Relaxed structures from a DFT study of Al on Hf's site in a stack of amorphous HfO2 between Pt(111) electrodes

They can include metastable forms and reference structures, such as a clean host or a free molecule. Learned potentials proposed many of the starting structures, and made any amorphous part.

A periodic cell (AlHf45O92Pt75), relaxed in r2SCAN:
213
Lattice="10.0476 0 0 0.3865 10.0402 0 -0.5314 -0.224 28.2501" pbc="T T T"
Pt 2.717 3.129 0.017
Pt 9.009 7.31 0.047
Pt 7.035 9.315 0.04
Pt 9.771 9.929 0.021
Pt 4.558 1.183 0.148
Pt 5.371 3.79 0.123
Pt 6.241 6.417 0.093
Pt 3.546 5.843 0.169
Pt 8.926 1.486 2.249
Pt 9.735 4.16 2.183
Pt 6.225 0.846 2.289
Pt 1.528 2.095 2.341
Pt 7.012 3.523 2.268
Pt 7.783 6.155 2.293
Pt 0.443 6.799 2.345
Pt 5.832 8.156 2.267
Pt 8.518 8.845 2.302
Pt 3.457 0.088 2.376
Pt 4.224 2.798 2.412
Pt 2.336 4.792 2.375
Pt 5.044 5.482 2.431
Pt 3.119 7.502 2.381
Pt 1.173 9.46 2.379
Pt 7.772 0.352 4.545
Pt 5.838 2.37 4.531
Pt 8.55 3.064 4.498
Pt 5.443 9.71 4.527
Pt 0.386 1.07 4.607
Pt 3.078 1.722 4.618
Pt 1.149 3.783 4.592
Pt 3.852 4.428 4.644
Pt 6.622 5.051 4.567
Pt 9.31 5.723 4.608
Pt 7.375 7.702 4.577
Pt 10.05 8.39 4.644
Pt 1.926 6.434 4.696
Pt 4.655 7.085 4.65
Pt 2.682 9.074 4.684
Pt 4.69 1.235 6.742
Pt 7.405 1.935 6.764
Pt 2.698 3.337 6.842
Pt 5.467 3.929 6.761
Pt 8.152 4.651 6.846
Pt 7.014 9.296 6.803
Pt 9.31 -0.025 6.895
Pt 1.941 0.645 6.897
Pt 0.007 2.68 6.884
Pt 3.497 6.008 6.949
Pt 6.208 6.623 6.865
Pt 8.926 7.339 6.908
Pt 4.277 8.653 6.902
Pt 0.776 5.333 7.022
Pt 1.543 8.014 7.031
Pt 4.307 2.782 8.971
Pt 6.235 0.829 9.087
Pt 7.026 3.449 9.09
Pt 5.176 5.453 9.097
Pt 3.564 0.229 9.154
Pt 8.897 1.527 9.228
Pt 1.595 2.257 9.153
Pt 2.35 4.932 9.192
Pt 7.764 6.282 9.179
Pt 5.846 8.244 9.189
Pt 9.641 4.218 9.303
Pt 0.344 6.955 9.319
Pt 3.096 7.665 9.269
Pt 8.494 8.927 9.333
Pt 1.182 9.683 9.271
O 5.259 4.774 11.114
O 2.793 5.014 11.195
O 9.261 4.406 11.329
O 2.983 7.753 11.342
O 1.185 9.817 11.301
O 0.189 6.946 11.396
Hf 3.84 3.134 11.542
Hf 4.696 6.755 11.602
Hf 7.18 4.105 11.843
Hf 9.01 0.714 11.851
O 3.725 0.996 11.935
O 5.804 8.378 12.021
O 7.172 -0.045 12.229
Hf 0.985 5.027 12.213
Hf 7.927 7.938 12.153
Al 1.342 8.178 12.245
O 7.032 6.096 12.363
O 8.042 2.391 12.498
O 5.472 2.907 12.709
O 2.187 3.138 12.672
O 9.668 8.868 12.991
Hf 5.27 0.189 13.118
O 0.154 1.589 13.245
Hf 2.114 1.121 13.382
O 1.735 6.563 13.351
O 4.607 6.45 13.577
O 2.185 9.072 13.617
O 7.241 4.202 14.019
O 0.07 4.453 13.959
O 7.685 7.761 14.17
O 3.995 1.543 14.36
Hf 8.852 2.774 14.39
O 4.64 9.102 14.505
Hf 6.488 6.09 14.612
Hf 3.183 7.532 14.589
O 6.415 0.89 14.724
Hf 5.584 2.861 14.832
Hf 9.357 8.824 15.138
O 8.931 0.918 15.358
O 1.862 1.203 15.389
O 0.255 7.145 15.548
O 5.048 4.597 15.569
Hf 0.791 5.319 15.714
O 2.703 5.799 15.808
O 7.341 2.885 16.128
O 5.404 7.013 16.148
Hf 3.695 0.235 16.165
O 9.839 3.369 16.166
O 7.72 5.976 16.274
O 3.101 8.378 16.445
O 7.971 8.892 16.581
O 4.926 1.901 16.661
Hf 7.019 0.837 16.812
O 0.518 9.364 16.768
Hf 0.437 1.392 16.884
Hf 4.218 5.659 17.223
Hf 8.266 4.394 17.383
O 5.722 9.536 17.473
Hf 6.765 7.616 17.627
O 2.146 0.477 17.738
O 0.24 5.229 17.713
O 8.729 1.247 17.915
Hf 1.75 8.411 17.988
O 3.256 4.029 18.143
O 6.031 4.416 18.076
Hf 4.826 2.783 18.494
O 0.939 2.682 18.604
O 2.536 6.477 18.566
O 6.55 1.591 18.84
O 5.096 6.838 18.751
O 7.816 6.174 18.88
O 8.33 3.735 19.237
O 4.081 1.117 19.333
Hf 1.458 4.607 19.321
O 0.328 7.977 19.519
O 7.383 8.565 19.452
Hf 2.117 1.309 19.664
O 2.783 8.902 19.678
Hf 8.598 1.813 19.893
Hf 5.749 0.057 20.044
O 0.238 0.518 19.959
Hf 6.617 4.747 20.112
Hf 3.726 7.121 20.296
O 4.964 3.581 20.369
Hf 8.732 7.288 20.412
O 2.306 3.02 20.781
O 0.111 5.383 20.847
O 2.638 5.465 20.979
O 7.434 0.704 21.103
O 5.069 8.573 21.202
Hf 1.246 9.04 21.208
O 5.115 5.876 21.336
O 7.335 3.27 21.369
O 9.716 2.529 21.522
O 7.672 5.835 21.533
O 2.321 0.524 21.645
O 5.042 1.075 21.7
Hf 3.805 3.974 22.021
O 0.016 7.692 22.09
O 2.625 7.746 22.068
O 7.758 8.329 22.226
Hf 8.944 4.258 22.335
Hf 6.197 7.157 22.467
Hf 6.644 1.828 22.742
Hf 1.154 1.912 22.74
Hf 1.345 6.124 22.664
O 0.099 0.08 22.784
Hf 3.89 -0.134 22.889
O 0.95 4.073 23.041
O 3.002 2.575 23.338
O 5.489 3.566 23.251
O 3.033 5.247 23.686
O 9.391 5.763 23.667
Hf 9.169 8.854 23.736
O 5.163 8.299 23.82
O 8.033 3.182 23.92
O 7.811 0.619 23.961
O 5.168 0.918 24.103
O 6.304 6.04 24.113
O 2.495 0.014 24.366
O 0.873 7.567 24.598
O 0.687 2.304 24.758
Hf 2.294 3.795 24.903
Hf 6.15 4.28 25.082
O 8.057 7.751 25.16
Hf 8.882 1.735 25.345
O -0.355 -0.135 25.477
Hf 9.375 6.173 25.587
Hf 5.853 7.626 25.584
Hf 1.916 8.958 25.649
O 4.244 3.297 25.687
Hf 5.045 1.337 25.989
O 6.813 2.252 26.038
O 0.979 4.979 25.974
O 7.966 4.77 26.06
O 3.782 8.141 26.192
O 6.233 9.5 26.309
O 5.425 5.806 26.372
Pt -0.418 2.27 28.04
Pt 7.871 4.453 28.135
Pt 0.478 4.957 28.123
Pt 1.438 0.281 28.184
Pt 6.979 1.821 28.226
Pt 1.052 7.672 28.205
Pt 3.727 8.277 28.245

A periodic cell (AlHf45O92Pt75), relaxed in r2SCAN:
213
Lattice="10.0476 0 0 0.3865 10.0402 0 -0.5314 -0.224 28.2501" pbc="T T T"
Pt 2.736 3.139 0.039
Pt 4.269 8.515 0.013
Pt 9.79 9.942 0.024
Pt 5.384 3.807 0.133
Pt 6.258 6.435 0.099
Pt 9.021 7.324 0.06
Pt 7.039 9.329 0.056
Pt 4.582 1.2 0.168
Pt 3.56 5.855 0.176
Pt 9.765 4.177 2.181
Pt 6.247 0.86 2.309
Pt 8.948 1.498 2.252
Pt 7.041 3.538 2.268
Pt 7.801 6.17 2.304
Pt 5.857 8.169 2.279
Pt 8.544 8.859 2.315
Pt 3.478 0.102 2.389
Pt 1.552 2.109 2.361
Pt 4.248 2.817 2.438
Pt 2.362 4.811 2.384
Pt 5.064 5.491 2.441
Pt 0.463 6.814 2.353
Pt 3.143 7.515 2.393
Pt 1.192 9.472 2.391
Pt 5.876 2.39 4.547
Pt 8.585 3.078 4.497
Pt 5.478 9.736 4.54
Pt 7.802 0.362 4.559
Pt 0.413 1.075 4.619
Pt 3.11 1.729 4.641
Pt 1.185 3.795 4.602
Pt 6.648 5.061 4.578
Pt 9.341 5.734 4.609
Pt 4.699 7.097 4.647
Pt 7.401 7.712 4.598
Pt 3.878 4.435 4.675
Pt 1.955 6.449 4.698
Pt 10.067 8.396 4.67
Pt 2.703 9.087 4.685
Pt 4.737 1.251 6.768
Pt 7.45 1.946 6.769
Pt 5.496 3.941 6.787
Pt 8.19 4.662 6.839
Pt 7.061 9.298 6.828
Pt 9.35 -0.025 6.915
Pt 1.98 0.64 6.918
Pt 0.051 2.692 6.878
Pt 2.733 3.337 6.877
Pt 3.541 6.007 6.93
Pt 6.239 6.621 6.902
Pt 8.964 7.331 6.939
Pt 4.341 8.677 6.858
Pt 0.826 5.343 7.032
Pt 1.568 8.03 7.038
Pt 4.353 2.776 8.998
Pt 6.297 0.834 9.1
Pt 7.052 3.461 9.069
Pt 3.623 0.192 9.18
Pt 8.975 1.525 9.196
Pt 1.641 2.252 9.156
Pt 2.396 4.942 9.239
Pt 5.217 5.469 9.157
Pt 7.834 6.298 9.196
Pt 3.255 7.604 9.166
Pt 5.916 8.248 9.214
Pt 9.667 4.225 9.282
Pt 8.577 8.922 9.329
Pt 1.309 9.652 9.344
Pt 0.473 6.967 9.37
O 5.205 4.784 11.153
O 9.176 4.407 11.258
O 2.778 5.057 11.273
O 0.409 6.86 11.443
O 1.25 9.905 11.414
Hf 3.772 3.12 11.549
Hf 4.479 6.76 11.708
Hf 8.914 0.734 11.807
O 3.609 0.989 11.864
Hf 7.108 4.113 11.861
O 5.653 8.391 12.016
O 7.008 0.047 12.102
Hf 7.69 7.995 12.146
Hf 0.91 4.912 12.227
O 2.908 7.787 12.203
Al 1.17 8.295 12.289
O 7.035 6.088 12.368
O 7.999 2.4 12.47
O 2.056 3.039 12.606
O 5.421 2.809 12.66
O 9.461 8.87 12.805
Hf 5.16 0.287 13.055
O 0.047 1.516 13.265
Hf 1.998 1.034 13.351
O 1.644 6.065 13.7
O 4.607 6.382 13.66
O 9.884 4.348 13.881
O 7.093 4.164 14.005
O 1.558 8.925 13.982
O 7.583 7.822 14.155
O 3.901 1.631 14.303
O 4.303 9.218 14.309
Hf 8.727 2.725 14.409
Hf 3.029 7.483 14.505
Hf 6.47 6.096 14.633
O 6.314 0.881 14.705
Hf 5.497 2.871 14.847
Hf 9.449 8.799 15.062
O 8.864 0.883 15.381
O 1.809 1.179 15.353
Hf 0.784 5.274 15.542
O 4.983 4.585 15.629
O 0.039 7.024 15.559
O 2.662 5.878 15.926
Hf 3.633 0.234 16.116
O 7.308 2.869 16.127
O 9.833 3.339 16.127
O 5.423 7.037 16.163
O 7.685 5.934 16.276
O 3.115 8.372 16.409
O 4.855 1.895 16.644
O 8.027 8.869 16.559
O 0.536 9.325 16.744
Hf 7.017 0.79 16.773
Hf 0.414 1.375 16.87
Hf 4.202 5.708 17.227
Hf 8.309 4.396 17.385
O 5.734 9.527 17.396
Hf 6.801 7.629 17.596
O 2.145 0.477 17.713
O 0.263 5.193 17.687
O 8.732 1.219 17.917
Hf 1.781 8.405 17.964
O 6.067 4.407 18.091
O 3.264 4.05 18.173
Hf 4.847 2.797 18.458
O 0.953 2.666 18.583
O 2.548 6.499 18.596
O 6.553 1.579 18.817
O 5.128 6.833 18.782
O 7.855 6.189 18.87
O 4.096 1.128 19.324
O 8.345 3.741 19.251
Hf 1.458 4.608 19.257
O 0.343 8 19.519
O 7.382 8.584 19.454
Hf 2.134 1.302 19.65
O 2.796 8.92 19.671
Hf 8.597 1.817 19.874
Hf 5.753 0.078 20.047
O 0.248 0.546 19.99
Hf 6.603 4.777 20.096
Hf 3.736 7.123 20.295
O 4.96 3.585 20.356
Hf 8.74 7.309 20.39
O 2.283 2.989 20.813
O 0.117 5.396 20.855
O 2.643 5.453 20.968
O 7.43 0.729 21.103
O 5.077 8.587 21.219
Hf 1.256 9.046 21.203
O 7.312 3.311 21.381
O 5.114 5.877 21.356
O 9.677 2.538 21.542
O 7.674 5.871 21.521
O 2.338 0.515 21.651
O 5.043 1.097 21.707
Hf 3.807 3.969 21.998
O 0.02 7.705 22.093
O 2.627 7.74 22.059
Hf 8.935 4.283 22.316
O 7.76 8.36 22.257
Hf 6.204 7.173 22.466
Hf 1.351 6.116 22.605
Hf 1.158 1.928 22.703
Hf 6.652 1.854 22.734
O 0.122 0.082 22.801
Hf 3.902 -0.122 22.891
O 0.944 4.081 23.041
O 3.004 2.578 23.346
O 5.476 3.574 23.26
O 3.025 5.257 23.675
O 9.392 5.775 23.666
Hf 9.179 8.873 23.734
O 5.164 8.304 23.835
O 8 3.225 23.94
O 7.839 0.655 23.956
O 5.194 0.923 24.109
O 6.319 6.053 24.118
O 2.526 0.021 24.393
O 0.852 7.597 24.634
O 0.684 2.32 24.744
Hf 2.292 3.81 24.875
Hf 6.168 4.287 25.065
O 8.058 7.769 25.184
Hf 8.888 1.764 25.338
O -0.355 -0.106 25.514
Hf 9.387 6.192 25.568
Hf 5.871 7.639 25.586
O 4.249 3.31 25.698
Hf 1.918 8.983 25.657
Hf 5.04 1.353 25.982
O 0.982 4.985 26.002
O 6.818 2.251 26.065
O 7.98 4.782 26.08
O 3.779 8.152 26.221
O 6.232 9.514 26.331
O 5.446 5.822 26.383
Pt -0.401 2.282 28.06
Pt 7.881 4.467 28.14
Pt 0.492 4.961 28.117
Pt 1.459 0.296 28.203
Pt 6.99 1.833 28.23
Pt 1.066 7.68 28.232
